Relaxed structures from a DFT study of H2O adsorbed on diamond(100)-(2×1), with one H on each dimer atom

They can include metastable forms and reference structures, such as a clean host or a free molecule. Learned potentials proposed many of the starting structures, and made any amorphous part.

A slab (C128H34O), relaxed in r2SCAN+rVV10 with the first 64 atoms held:
163
Lattice="10.0616 0 0 0 10.0616 0 0 0 25" pbc="T T F"
H 0 0.053 5.001
H 2.515 0.054 5
H 5.031 0.055 5
H 7.546 0.054 5
H 0 2.539 5.028
H 2.516 2.54 5.028
H 5.031 2.541 5.029
H 7.546 2.54 5.028
H 0 5.085 5
H 2.516 5.085 5
H 5.031 5.085 5.001
H 7.546 5.085 5
H 0 7.57 5.028
H 2.517 7.57 5.029
H 5.031 7.57 5.028
H 7.545 7.57 5.029
C 0 0.473 6.012
C 2.515 0.473 6.011
C 5.031 0.474 6.012
C 7.546 0.473 6.011
C 0 2.096 6.029
C 2.515 2.097 6.029
C 5.031 2.097 6.03
C 7.546 2.097 6.029
C 0 5.504 6.012
C 2.515 5.504 6.012
C 5.031 5.504 6.012
C 7.546 5.504 6.012
C 0 7.127 6.03
C 2.516 7.127 6.03
C 5.031 7.127 6.029
C 7.546 7.127 6.03
C 1.258 0.11 6.818
C 3.773 0.11 6.818
C 6.288 0.11 6.818
C 8.804 0.11 6.818
C 1.258 2.446 6.843
C 3.773 2.446 6.844
C 6.289 2.446 6.844
C 8.804 2.446 6.843
C 1.258 5.141 6.818
C 3.773 5.141 6.819
C 6.288 5.141 6.819
C 8.804 5.141 6.818
C 1.258 7.477 6.843
C 3.774 7.477 6.843
C 6.288 7.477 6.843
C 8.804 7.477 6.843
C 1.258 3.808 7.638
C 3.773 3.808 7.638
C 6.289 3.808 7.638
C 8.804 3.808 7.638
C 1.258 8.839 7.638
C 3.773 8.839 7.638
C 6.288 8.839 7.638
C 8.804 8.839 7.638
C 1.258 1.258 7.823
C 3.773 1.258 7.823
C 6.288 1.258 7.823
C 8.804 1.258 7.823
C 1.258 6.289 7.823
C 3.773 6.289 7.824
C 6.288 6.289 7.824
C 8.804 6.289 7.823
C 0 3.809 8.563
C 2.515 3.809 8.563
C 5.031 3.809 8.563
C 7.546 3.809 8.563
C 0 8.839 8.563
C 2.515 8.839 8.563
C 5.031 8.839 8.563
C 7.546 8.839 8.563
C 0 1.261 8.675
C 2.515 1.261 8.675
C 5.031 1.261 8.675
C 7.546 1.261 8.675
C 0 6.292 8.675
C 2.515 6.292 8.675
C 5.031 6.292 8.675
C 7.546 6.292 8.675
C 0 2.556 9.456
C 2.515 2.556 9.456
C 5.031 2.556 9.456
C 7.546 2.556 9.456
C 0 7.587 9.457
C 2.515 7.587 9.457
C 5.031 7.587 9.457
C 7.546 7.587 9.457
C 0 0.008 9.569
C 2.515 0.008 9.569
C 5.031 0.008 9.569
C 7.546 0.008 9.568
C 0 5.039 9.569
C 2.515 5.039 9.569
C 5.031 5.039 9.569
C 7.546 5.039 9.569
C 1.258 2.558 10.308
C 3.773 2.558 10.307
C 6.288 2.558 10.308
C 8.804 2.558 10.308
C 1.258 7.589 10.308
C 3.773 7.589 10.309
C 6.288 7.589 10.308
C 8.804 7.589 10.308
C 1.258 0.009 10.494
C 3.773 0.009 10.494
C 6.288 0.009 10.494
C 8.804 0.009 10.494
C 1.258 5.04 10.494
C 3.773 5.04 10.494
C 6.289 5.04 10.494
C 8.804 5.04 10.494
C 1.257 1.371 11.289
C 3.772 1.371 11.288
C 6.289 1.37 11.288
C 8.804 1.371 11.288
C 1.257 3.707 11.313
C 3.772 3.707 11.312
C 6.289 3.707 11.312
C 8.805 3.706 11.312
C 1.258 6.402 11.289
C 3.773 6.402 11.29
C 6.289 6.402 11.29
C 8.804 6.402 11.289
C 1.258 8.738 11.313
C 3.773 8.738 11.313
C 6.289 8.738 11.313
C 8.804 8.738 11.313
C 0 1.721 12.103
C 2.515 1.721 12.102
C 5.03 1.718 12.102
C 7.547 1.719 12.103
C 0 3.343 12.12
C 2.515 3.343 12.119
C 5.031 3.344 12.117
C 7.547 3.343 12.119
C 0 6.753 12.103
C 2.515 6.753 12.103
C 5.031 6.753 12.103
C 7.546 6.753 12.103
C 0 8.376 12.12
C 2.515 8.376 12.12
C 5.031 8.376 12.12
C 7.546 8.376 12.12
H 2.516 1.28 13.104
H 5.026 1.268 13.1
H 7.551 1.276 13.104
H 10.06 1.281 13.105
H -0.001 3.762 13.131
H 2.515 3.763 13.131
H 5.021 3.78 13.124
H 7.554 3.769 13.129
H 0 6.312 13.105
H 2.515 6.312 13.105
H 5.031 6.313 13.106
H 7.546 6.313 13.106
H 0 8.795 13.131
H 2.515 8.795 13.131
H 5.032 8.796 13.131
H 7.545 8.796 13.131
H 6.152 2.524 14.514
O 6.348 2.079 15.344
H 6.054 2.693 16.022

A slab (C128H34O), relaxed in r2SCAN+rVV10 with the first 64 atoms held:
163
Lattice="10.0616 0 0 0 10.0616 0 0 0 25" pbc="T T F"
H 0 0.053 5.001
H 2.515 0.054 5
H 5.031 0.055 5
H 7.546 0.054 5
H 0 2.539 5.028
H 2.516 2.54 5.028
H 5.031 2.541 5.029
H 7.546 2.54 5.028
H 0 5.085 5
H 2.516 5.085 5
H 5.031 5.085 5.001
H 7.546 5.085 5
H 0 7.57 5.028
H 2.517 7.57 5.029
H 5.031 7.57 5.028
H 7.545 7.57 5.029
C 0 0.473 6.012
C 2.515 0.473 6.011
C 5.031 0.474 6.012
C 7.546 0.473 6.011
C 0 2.096 6.029
C 2.515 2.097 6.029
C 5.031 2.097 6.03
C 7.546 2.097 6.029
C 0 5.504 6.012
C 2.515 5.504 6.012
C 5.031 5.504 6.012
C 7.546 5.504 6.012
C 0 7.127 6.03
C 2.516 7.127 6.03
C 5.031 7.127 6.029
C 7.546 7.127 6.03
C 1.258 0.11 6.818
C 3.773 0.11 6.818
C 6.288 0.11 6.818
C 8.804 0.11 6.818
C 1.258 2.446 6.843
C 3.773 2.446 6.844
C 6.289 2.446 6.844
C 8.804 2.446 6.843
C 1.258 5.141 6.818
C 3.773 5.141 6.819
C 6.288 5.141 6.819
C 8.804 5.141 6.818
C 1.258 7.477 6.843
C 3.774 7.477 6.843
C 6.288 7.477 6.843
C 8.804 7.477 6.843
C 1.258 3.808 7.638
C 3.773 3.808 7.638
C 6.289 3.808 7.638
C 8.804 3.808 7.638
C 1.258 8.839 7.638
C 3.773 8.839 7.638
C 6.288 8.839 7.638
C 8.804 8.839 7.638
C 1.258 1.258 7.823
C 3.773 1.258 7.823
C 6.288 1.258 7.823
C 8.804 1.258 7.823
C 1.258 6.289 7.823
C 3.773 6.289 7.824
C 6.288 6.289 7.824
C 8.804 6.289 7.823
C 0 3.808 8.563
C 2.515 3.808 8.563
C 5.031 3.808 8.563
C 7.546 3.808 8.563
C 0 8.839 8.563
C 2.515 8.839 8.563
C 5.031 8.84 8.563
C 7.546 8.839 8.563
C 0 1.261 8.675
C 2.515 1.261 8.675
C 5.031 1.261 8.675
C 7.546 1.261 8.675
C 0 6.292 8.675
C 2.515 6.292 8.675
C 5.031 6.292 8.675
C 7.546 6.292 8.675
C 0 2.556 9.457
C 2.515 2.556 9.457
C 5.031 2.556 9.457
C 7.546 2.556 9.457
C 0 7.587 9.457
C 2.515 7.587 9.457
C 5.03 7.587 9.457
C 7.546 7.587 9.456
C 0 0.008 9.569
C 2.515 0.008 9.569
C 5.03 0.008 9.569
C 7.546 0.009 9.569
C 0 5.039 9.569
C 2.515 5.039 9.569
C 5.031 5.039 9.569
C 7.546 5.039 9.569
C 1.258 2.558 10.308
C 3.773 2.558 10.308
C 6.288 2.558 10.308
C 8.804 2.558 10.308
C 1.258 7.589 10.308
C 3.773 7.589 10.308
C 6.288 7.589 10.308
C 8.804 7.589 10.308
C 1.258 0.009 10.494
C 3.773 0.009 10.494
C 6.288 0.009 10.494
C 8.804 0.009 10.494
C 1.258 5.04 10.494
C 3.773 5.04 10.494
C 6.288 5.039 10.494
C 8.804 5.039 10.494
C 1.258 1.371 11.289
C 3.773 1.371 11.289
C 6.288 1.371 11.289
C 8.804 1.371 11.289
C 1.258 3.707 11.313
C 3.773 3.707 11.313
C 6.288 3.707 11.313
C 8.804 3.707 11.313
C 1.258 6.402 11.289
C 3.773 6.402 11.289
C 6.287 6.402 11.288
C 8.805 6.401 11.289
C 1.258 8.737 11.312
C 3.773 8.738 11.313
C 6.287 8.738 11.312
C 8.805 8.738 11.313
C 0 1.722 12.103
C 2.515 1.722 12.103
C 5.031 1.722 12.103
C 7.546 1.722 12.103
C 0 3.345 12.12
C 2.515 3.344 12.12
C 5.031 3.344 12.12
C 7.546 3.345 12.12
C 7.546 6.75 12.101
C 0.001 6.751 12.104
C 2.515 6.752 12.103
C 5.03 6.752 12.102
C 0.001 8.376 12.12
C 2.515 8.375 12.12
C 5.03 8.375 12.119
C 7.546 8.376 12.117
H 0 1.281 13.105
H 2.515 1.281 13.105
H 5.03 1.281 13.105
H 7.547 1.282 13.106
H 0 3.764 13.131
H 2.515 3.764 13.131
H 5.031 3.763 13.131
H 7.548 3.763 13.131
H 0.006 6.308 13.104
H 2.513 6.312 13.106
H 5.031 6.31 13.104
H 7.54 6.294 13.098
H 0.007 8.797 13.13
H 2.513 8.793 13.132
H 5.03 8.795 13.131
H 7.538 8.813 13.124
H 8.62 7.559 14.487
O 8.964 7.408 15.373
H 8.239 7.652 15.954

A slab (C128H34O), relaxed in r2SCAN+rVV10 with the first 64 atoms held:
163
Lattice="10.0616 0 0 0 10.0616 0 0 0 25" pbc="T T F"
H 0 0.053 5.001
H 2.515 0.054 5
H 5.031 0.055 5
H 7.546 0.054 5
H 0 2.539 5.028
H 2.516 2.54 5.028
H 5.031 2.541 5.029
H 7.546 2.54 5.028
H 0 5.085 5
H 2.516 5.085 5
H 5.031 5.085 5.001
H 7.546 5.085 5
H 0 7.57 5.028
H 2.517 7.57 5.029
H 5.031 7.57 5.028
H 7.545 7.57 5.029
C 0 0.473 6.012
C 2.515 0.473 6.011
C 5.031 0.474 6.012
C 7.546 0.473 6.011
C 0 2.096 6.029
C 2.515 2.097 6.029
C 5.031 2.097 6.03
C 7.546 2.097 6.029
C 0 5.504 6.012
C 2.515 5.504 6.012
C 5.031 5.504 6.012
C 7.546 5.504 6.012
C 0 7.127 6.03
C 2.516 7.127 6.03
C 5.031 7.127 6.029
C 7.546 7.127 6.03
C 1.258 0.11 6.818
C 3.773 0.11 6.818
C 6.288 0.11 6.818
C 8.804 0.11 6.818
C 1.258 2.446 6.843
C 3.773 2.446 6.844
C 6.289 2.446 6.844
C 8.804 2.446 6.843
C 1.258 5.141 6.818
C 3.773 5.141 6.819
C 6.288 5.141 6.819
C 8.804 5.141 6.818
C 1.258 7.477 6.843
C 3.774 7.477 6.843
C 6.288 7.477 6.843
C 8.804 7.477 6.843
C 1.258 3.808 7.638
C 3.773 3.808 7.638
C 6.289 3.808 7.638
C 8.804 3.808 7.638
C 1.258 8.839 7.638
C 3.773 8.839 7.638
C 6.288 8.839 7.638
C 8.804 8.839 7.638
C 1.258 1.258 7.823
C 3.773 1.258 7.823
C 6.288 1.258 7.823
C 8.804 1.258 7.823
C 1.258 6.289 7.823
C 3.773 6.289 7.824
C 6.288 6.289 7.824
C 8.804 6.289 7.823
C 0 3.809 8.563
C 2.515 3.809 8.563
C 5.031 3.808 8.563
C 7.546 3.809 8.563
C 0 8.839 8.563
C 2.515 8.839 8.563
C 5.031 8.839 8.563
C 7.546 8.839 8.563
C 0 1.261 8.675
C 2.515 1.261 8.675
C 5.031 1.261 8.675
C 7.546 1.261 8.675
C 0 6.292 8.675
C 2.515 6.292 8.675
C 5.031 6.292 8.675
C 7.546 6.292 8.675
C 0 2.556 9.456
C 2.515 2.556 9.457
C 5.031 2.556 9.457
C 7.546 2.556 9.456
C 0 7.587 9.457
C 2.515 7.587 9.457
C 5.031 7.587 9.457
C 7.546 7.587 9.457
C 0 0.008 9.569
C 2.515 0.008 9.569
C 5.031 0.008 9.569
C 7.546 0.008 9.569
C 0 5.039 9.569
C 2.515 5.039 9.569
C 5.031 5.039 9.569
C 7.546 5.039 9.569
C 1.258 2.558 10.308
C 3.773 2.558 10.308
C 6.289 2.558 10.308
C 8.804 2.558 10.308
C 1.258 7.589 10.308
C 3.773 7.589 10.309
C 6.288 7.589 10.308
C 8.804 7.589 10.308
C 1.258 0.009 10.494
C 3.773 0.009 10.494
C 6.289 0.009 10.494
C 8.804 0.009 10.494
C 1.258 5.04 10.494
C 3.773 5.04 10.494
C 6.289 5.04 10.494
C 8.804 5.04 10.494
C 1.257 1.371 11.288
C 3.773 1.37 11.289
C 6.289 1.371 11.288
C 8.804 1.371 11.289
C 1.257 3.707 11.312
C 3.773 3.707 11.313
C 6.29 3.707 11.312
C 8.804 3.707 11.313
C 1.258 6.402 11.29
C 3.773 6.402 11.29
C 6.289 6.402 11.29
C 8.804 6.402 11.289
C 1.258 8.738 11.313
C 3.773 8.738 11.313
C 6.288 8.738 11.313
C 8.804 8.738 11.313
C 0 1.721 12.103
C 2.515 1.718 12.103
C 5.031 1.719 12.103
C 7.546 1.721 12.103
C 0 3.343 12.12
C 2.515 3.344 12.118
C 5.031 3.344 12.118
C 7.546 3.344 12.12
C 0 6.753 12.103
C 2.515 6.753 12.103
C 5.031 6.753 12.103
C 7.546 6.753 12.103
C 0 8.376 12.12
C 2.515 8.376 12.12
C 5.031 8.376 12.12
C 7.546 8.376 12.12
H 0.001 1.281 13.105
H 2.509 1.272 13.103
H 5.037 1.273 13.103
H 7.545 1.281 13.105
H 0 3.763 13.131
H 2.505 3.774 13.127
H 5.04 3.773 13.127
H 7.546 3.762 13.131
H 0 6.312 13.105
H 2.515 6.313 13.106
H 5.031 6.313 13.106
H 7.546 6.312 13.105
H 0 8.795 13.131
H 2.516 8.796 13.131
H 5.03 8.796 13.131
H 7.546 8.795 13.131
H 3.766 2.573 14.504
O 3.771 2.148 15.367
H 3.741 2.876 15.993

A slab (C128H34O), relaxed in r2SCAN+rVV10 with the first 64 atoms held:
163
Lattice="10.0616 0 0 0 10.0616 0 0 0 25" pbc="T T F"
H 0 0.053 5.001
H 2.515 0.054 5
H 5.031 0.055 5
H 7.546 0.054 5
H 0 2.539 5.028
H 2.516 2.54 5.028
H 5.031 2.541 5.029
H 7.546 2.54 5.028
H 0 5.085 5
H 2.516 5.085 5
H 5.031 5.085 5.001
H 7.546 5.085 5
H 0 7.57 5.028
H 2.517 7.57 5.029
H 5.031 7.57 5.028
H 7.545 7.57 5.029
C 0 0.473 6.012
C 2.515 0.473 6.011
C 5.031 0.474 6.012
C 7.546 0.473 6.011
C 0 2.096 6.029
C 2.515 2.097 6.029
C 5.031 2.097 6.03
C 7.546 2.097 6.029
C 0 5.504 6.012
C 2.515 5.504 6.012
C 5.031 5.504 6.012
C 7.546 5.504 6.012
C 0 7.127 6.03
C 2.516 7.127 6.03
C 5.031 7.127 6.029
C 7.546 7.127 6.03
C 1.258 0.11 6.818
C 3.773 0.11 6.818
C 6.288 0.11 6.818
C 8.804 0.11 6.818
C 1.258 2.446 6.843
C 3.773 2.446 6.844
C 6.289 2.446 6.844
C 8.804 2.446 6.843
C 1.258 5.141 6.818
C 3.773 5.141 6.819
C 6.288 5.141 6.819
C 8.804 5.141 6.818
C 1.258 7.477 6.843
C 3.774 7.477 6.843
C 6.288 7.477 6.843
C 8.804 7.477 6.843
C 1.258 3.808 7.638
C 3.773 3.808 7.638
C 6.289 3.808 7.638
C 8.804 3.808 7.638
C 1.258 8.839 7.638
C 3.773 8.839 7.638
C 6.288 8.839 7.638
C 8.804 8.839 7.638
C 1.258 1.258 7.823
C 3.773 1.258 7.823
C 6.288 1.258 7.823
C 8.804 1.258 7.823
C 1.258 6.289 7.823
C 3.773 6.289 7.824
C 6.288 6.289 7.824
C 8.804 6.289 7.823
C 0 3.808 8.563
C 2.515 3.808 8.563
C 5.031 3.808 8.563
C 7.546 3.808 8.563
C 0 8.839 8.563
C 2.515 8.839 8.563
C 5.031 8.84 8.563
C 7.546 8.839 8.563
C 0 1.261 8.675
C 2.515 1.261 8.675
C 5.031 1.261 8.675
C 7.546 1.261 8.675
C 0 6.292 8.675
C 2.515 6.292 8.675
C 5.031 6.292 8.675
C 7.546 6.292 8.675
C 0 2.556 9.457
C 2.515 2.556 9.457
C 5.031 2.556 9.457
C 7.546 2.556 9.457
C 0 7.587 9.457
C 2.515 7.587 9.457
C 5.03 7.587 9.457
C 7.546 7.587 9.456
C 0 0.008 9.569
C 2.515 0.008 9.569
C 5.03 0.008 9.569
C 7.546 0.009 9.568
C 0 5.039 9.569
C 2.515 5.039 9.569
C 5.031 5.039 9.569
C 7.546 5.039 9.569
C 1.258 2.558 10.308
C 3.773 2.558 10.308
C 6.288 2.558 10.308
C 8.804 2.558 10.308
C 1.258 7.589 10.308
C 3.773 7.589 10.308
C 6.288 7.589 10.308
C 8.804 7.589 10.308
C 1.258 0.009 10.494
C 3.773 0.009 10.494
C 6.288 0.009 10.494
C 8.804 0.009 10.494
C 1.258 5.04 10.494
C 3.773 5.04 10.494
C 6.288 5.039 10.494
C 8.804 5.039 10.494
C 1.258 1.371 11.289
C 3.773 1.371 11.289
C 6.288 1.371 11.289
C 8.804 1.371 11.289
C 1.258 3.707 11.313
C 3.773 3.707 11.313
C 6.289 3.707 11.313
C 8.804 3.707 11.313
C 1.258 6.402 11.289
C 3.773 6.402 11.289
C 6.287 6.402 11.288
C 8.805 6.401 11.289
C 1.258 8.737 11.312
C 3.772 8.738 11.313
C 6.287 8.738 11.312
C 8.805 8.738 11.312
C 0 1.721 12.103
C 2.515 1.721 12.103
C 5.031 1.722 12.103
C 7.546 1.722 12.103
C 0 3.344 12.12
C 2.515 3.344 12.12
C 5.031 3.344 12.12
C 7.546 3.344 12.12
C 0.001 6.751 12.103
C 2.515 6.752 12.103
C 5.03 6.752 12.102
C 7.546 6.75 12.101
C 0.001 8.376 12.12
C 2.515 8.375 12.12
C 5.03 8.375 12.119
C 7.546 8.377 12.117
H 0 1.281 13.105
H 2.515 1.281 13.105
H 5.03 1.281 13.105
H 7.547 1.282 13.106
H 0 3.764 13.131
H 2.515 3.764 13.131
H 5.031 3.763 13.131
H 7.547 3.763 13.131
H 0.007 6.307 13.104
H 2.513 6.313 13.106
H 5.03 6.311 13.104
H 7.54 6.294 13.098
H 0.007 8.798 13.13
H 2.513 8.793 13.132
H 5.03 8.795 13.13
H 7.539 8.812 13.124
H 8.64 7.552 14.484
O 9.004 7.472 15.371
H 8.249 7.6 15.951
